Relaxed surfaces of BiCsF6 (Fm-3m)

Miller indices refer to the conventional cell with roughly a = 9.8 Å. A slab's termination, or an adsorbate's site, needn't be the most stable one. Unless it was free, the lattice is the bulk crystal's, which may come from another functional.

A (100) slab (3 Bi, 3 Cs and 18 F atoms), relaxed in r2SCAN+rVV10:
24
Lattice="6.9965 0 0 0 6.9965 0 0 0 30.2786" pbc="T T F"
F 0 0 8.208
Bi 0 0 10.189
F 1.42 1.42 10.218
F 5.576 1.42 10.218
Cs 3.498 3.498 10.227
F 1.42 5.576 10.218
F 5.576 5.576 10.218
F 0 0 12.192
F 3.498 3.498 13.136
Cs 0 0 15.139
F 2.083 2.083 15.139
F 4.913 2.083 15.139
Bi 3.498 3.498 15.139
F 2.083 4.913 15.139
F 4.913 4.913 15.139
F 3.498 3.498 17.143
F 0 0 18.086
Bi 0 0 20.09
F 1.42 1.42 20.061
F 5.576 1.42 20.061
Cs 3.498 3.498 20.051
F 1.42 5.576 20.061
F 5.576 5.576 20.061
F 0 0 22.071

A (210) slab (5 Bi, 5 Cs and 30 F atoms), relaxed in r2SCAN+rVV10 with the first 20 atoms held:
40
Lattice="9.8945 0 0 -4.9472 11.0624 0 0 0 28.8113" pbc="T T F"
Cs 0 4.425 12.193
F 2.945 4.425 12.193
Bi 4.947 4.425 12.193
F 6.949 4.425 12.193
F 0 9.745 12.615
F 4.947 6.216 13.089
F 0 7.059 13.51
F 4.947 3.53 13.984
F -2.002 8.85 14.406
Bi 0 8.85 14.406
F 2.002 8.85 14.406
Cs 4.947 8.85 14.406
F 0 3.108 14.827
F 0 10.641 15.301
F 0 0.422 15.723
F 0 7.955 16.196
Bi 0 2.212 16.618
F 2.002 2.212 16.618
Cs 4.947 2.212 16.618
F 7.892 2.212 16.618
F 4.947 10.736 8.786
F 0 2.307 9.952
Cs 4.947 0.095 10.136
F 4.947 5.255 10.392
Bi 0 0.415 10.626
F 2.019 0.403 10.607
F 7.876 0.403 10.607
F 4.947 2.601 11.345
F 4.947 9.658 11.464
F 0 1.2 12.467
F 4.947 5.437 16.345
F 4.947 8.042 17.347
F 0 4.036 17.467
F 2.928 6.234 18.204
Bi 4.947 6.222 18.186
F 6.966 6.234 18.204
F 0 1.382 18.419
Cs 0 6.542 18.675
F 4.947 4.33 18.86
F 4.947 6.964 20.025

A (320) slab (8 Bi, 8 Cs and 48 F atoms), relaxed in r2SCAN+rVV10 with the first 32 atoms held:
64
Lattice="9.8945 0 0 -4.9472 17.8375 0 0 0 29.3165" pbc="T T F"
F 4.947 12.643 12.339
F 0 16.204 12.306
Cs 0 4.116 12.6
F 2.945 4.116 12.6
Bi 4.947 4.116 12.6
F 6.949 4.116 12.6
F 4.947 9.866 12.894
F 0 13.427 12.862
F 4.947 5.782 13.711
F 0 9.343 13.678
F -2.002 15.093 13.972
Bi 0 15.093 13.972
F 2.002 15.093 13.972
Cs 4.947 15.093 13.972
F 0 6.567 14.234
F 4.947 3.006 14.266
F 0 2.483 15.051
F 0 16.759 15.083
F -2.002 8.233 15.344
Bi 0 8.233 15.344
F 2.002 8.233 15.344
Cs 4.947 8.233 15.344
F 0 13.983 15.638
F 4.947 17.544 15.606
F 4.947 13.46 16.423
F 0 9.899 16.455
Bi 0 1.372 16.716
F 2.002 1.372 16.716
Cs 4.947 1.372 16.716
F 7.892 1.372 16.716
F 0 7.122 17.01
F 4.947 10.683 16.978
F 4.947 17.66 8.623
F 4.947 12.099 9.581
Cs 4.947 0.087 10.008
F 0 2.295 10.103
F 4.947 9.315 10.135
Bi 0 0.335 10.539
F 2.019 0.321 10.52
F 7.875 0.321 10.52
F 4.947 5.157 10.915
Bi 4.947 10.976 11.217
F 4.947 16.265 11.152
F -2.923 10.987 11.263
Cs 0 10.984 11.312
F 2.923 10.987 11.263
F 4.947 2.407 11.538
F 0 0.891 12.462
F 4.947 4.597 16.854
F 0 3.082 17.779
Cs 0 12.342 18.005
F -2.923 12.339 18.054
F 2.923 12.339 18.054
Bi 4.947 12.35 18.1
F 4.947 7.061 18.164
F 0 0.331 18.402
F 2.928 5.167 18.797
Bi 4.947 5.153 18.777
F 6.966 5.167 18.797
F 4.947 3.194 19.214
F 4.947 14.011 19.181
Cs 0 5.401 19.309
F 4.947 11.227 19.736
F 4.947 5.666 20.693

A (110) slab (3 Bi, 3 Cs and 18 F atoms), relaxed in r2SCAN+rVV10:
24
Lattice="6.9965 0 0 0 9.8945 0 0 0 26.2078" pbc="T T F"
F 1.427 0 8.249
F 5.569 0 8.249
Bi 0 0 9.624
F 0 2.025 9.665
Cs 0 4.947 9.677
F 0 7.87 9.665
F 1.392 0 11.07
F 5.604 0 11.07
F 2.084 4.947 11.682
F 4.912 4.947 11.682
Cs 3.498 0 13.104
F 3.498 2.955 13.104
Bi 3.498 4.947 13.104
F 3.498 6.939 13.104
F 2.084 4.947 14.526
F 4.912 4.947 14.526
F 1.392 0 15.137
F 5.604 0 15.137
F 0 2.025 16.543
Cs 0 4.947 16.531
F 0 7.87 16.543
Bi 0 0 16.584
F 1.427 0 17.959
F 5.569 0 17.959

A (100) slab (5 Bi, 5 Cs and 30 F atoms), relaxed in r2SCAN+rVV10 with the first 10 atoms held:
40
Lattice="6.9965 0 0 0 6.9965 0 0 0 40.1731" pbc="T T F"
F 3.498 3.498 17.141
F 0 0 18.084
Bi 0 0 20.087
F 1.416 1.416 20.087
F 5.581 1.416 20.087
Cs 3.498 3.498 20.087
F 1.416 5.581 20.087
F 5.581 5.581 20.087
F 0 0 22.089
F 3.498 3.498 23.032
F 0 0 8.21
Bi 0 0 10.19
F 1.42 1.42 10.219
F 5.576 1.42 10.219
Cs 3.498 3.498 10.228
F 1.42 5.576 10.219
F 5.576 5.576 10.219
F 0 0 12.193
F 3.498 3.498 13.136
Cs 0 0 15.135
F 2.083 2.083 15.138
F 4.914 2.083 15.138
Bi 3.498 3.498 15.14
F 2.083 4.914 15.138
F 4.914 4.914 15.138
Cs 0 0 25.038
F 2.083 2.083 25.035
F 4.914 2.083 25.035
Bi 3.498 3.498 25.033
F 2.083 4.914 25.035
F 4.914 4.914 25.035
F 3.498 3.498 27.037
F 0 0 27.98
Cs 3.498 3.498 29.945
Bi 0 0 29.983
F 1.42 1.42 29.954
F 5.576 1.42 29.954
F 1.42 5.576 29.954
F 5.576 5.576 29.954
F 0 0 31.963
